Relaxed crystal structures

Sc2PtSi2 (C2/m), relaxed in r2SCAN:
{"group": "C2/m", "cell": {"a": 9.891, "b": 4.102, "c": 9.598, "beta": 117.15}, "sites": [["Sc", "4i", 0.0017, 0, 0.3216], ["Sc", "4i", 0.1846, 0, 0.1039], ["Pt", "4i", 0.2755, 0, 0.6555], ["Si", "4i", 0.3636, 0, 0.4403], ["Si", "4i", 0.4764, 0, 0.1132]]}

Sc2RhSi2 (P4/mbm), relaxed in r2SCAN:
{"group": "P4/mbm", "cell": {"a": 6.316, "c": 4.151}, "sites": [["Sc", "4h", 0.3283, 0.8283, 0.5], ["Rh", "2a", 0, 0, 0], ["Si", "4g", 0.1352, 0.6352, 0]]}

Sc2PdSi2 (P4/mbm), relaxed in r2SCAN:
{"group": "P4/mbm", "cell": {"a": 6.36, "c": 4.182}, "sites": [["Sc", "4h", 0.3305, 0.8305, 0.5], ["Pd", "2a", 0, 0, 0], ["Si", "4g", 0.1348, 0.6348, 0]]}

Ti2RhSi2 (P4/mbm), relaxed in r2SCAN:
{"group": "P4/mbm", "cell": {"a": 6.108, "c": 3.893}, "sites": [["Ti", "4h", 0.3363, 0.8363, 0.5], ["Rh", "2a", 0, 0, 0], ["Si", "4g", 0.138, 0.638, 0]]}

Sc2RhSi2 (Immm), relaxed in r2SCAN:
{"group": "Immm", "cell": {"a": 8.295, "b": 5.193, "c": 3.907}, "sites": [["Sc", "4f", 0.205, 0.5, 0], ["Rh", "2a", 0, 0, 0], ["Si", "4h", 0, 0.2676, 0.5]]}

Sc2RhSi2 (C2/c), relaxed in r2SCAN:
{"group": "C2/c", "cell": {"a": 9.019, "b": 5.263, "c": 7.234, "beta": 102.69}, "sites": [["Sc", "8f", 0.3539, 0.1214, 0.3495], ["Rh", "4e", 0, 0.1441, 0.25], ["Si", "8f", 0.1326, 0.1318, -0.0028]]}
